Relaxed point defects in BaS3 (P-421m)

Each is one defect in a periodic cell, named by the atoms that it adds and removes. Nearby atoms may have rearranged, and its site needn't be the most stable one. Unless it was free, the lattice is the bulk crystal's, which may come from another functional.

One S vacancy (Ba16S47), relaxed in r2SCAN+rVV10:
63
Lattice="6.8738 6.8738 -8.3194 13.7476 0 -16.6387 -13.7476 -13.7476 0" pbc="T T T"
S 11.482 -1.282 -22.783
S 18.466 5.703 -22.783
Ba 6.873 -6.802 -20.801
Ba 10.239 -3.436 -20.801
S 13.748 3.437 -19.988
S 6.874 -3.437 -19.885
S 5.64 -4.671 -18.751
S 8.108 -2.203 -18.751
S 12.521 2.211 -18.847
S 14.974 4.663 -18.847
S 4.662 -8.119 -18.616
S 11.556 -1.226 -18.616
S 3.417 -6.894 -17.491
S 10.331 0.02 -17.491
Ba 0.011 -13.708 -16.638
Ba 3.397 -10.321 -16.638
Ba 10.351 3.447 -16.638
Ba 13.737 6.834 -16.638
S 6.874 -3.437 -15.765
S -0.755 -11.066 -14.759
S 0.755 -9.556 -14.759
S 5.63 -4.68 -14.649
S 8.117 -2.193 -14.649
S 2.155 -5.703 -14.463
S 4.707 -1.27 -14.478
S 9.139 1.282 -14.463
S 11.51 5.674 -14.426
S 3.405 -6.906 -13.323
S 10.343 0.032 -13.323
Ba -3.365 -10.311 -12.482
Ba 0.001 -6.946 -12.482
Ba 3.418 -3.442 -12.488
Ba 6.879 0.019 -12.488
S 0 -3.437 -11.631
S 6.874 3.437 -11.631
S -1.225 -4.686 -10.507
S 1.225 -2.188 -10.507
S 5.624 2.212 -10.507
S 8.123 4.662 -10.507
S -4.682 -12.522 -10.296
S -2.211 -8.1 -10.281
S 2.211 -5.629 -10.296
S 4.684 -1.247 -10.292
S -3.448 -6.863 -9.162
S 3.448 -0.011 -9.162
Ba -3.458 -10.318 -8.311
Ba 0.008 -6.852 -8.311
Ba -0.008 -0.022 -8.311
Ba 3.458 3.444 -8.311
S -6.874 -10.311 -7.457
S 0 -3.437 -7.457
S -8.1 -11.556 -6.332
S -5.647 -9.065 -6.332
S -1.246 -4.663 -6.332
S 1.246 -2.211 -6.332
S 2.167 1.27 -6.158
S -4.637 -5.674 -6.106
S -3.388 -6.923 -5.011
S 3.388 0.049 -5.011
Ba -10.292 -10.306 -4.169
Ba -0.005 -0.019 -4.169
S -11.558 -12.5 -1.973
S -4.663 -5.647 -1.961
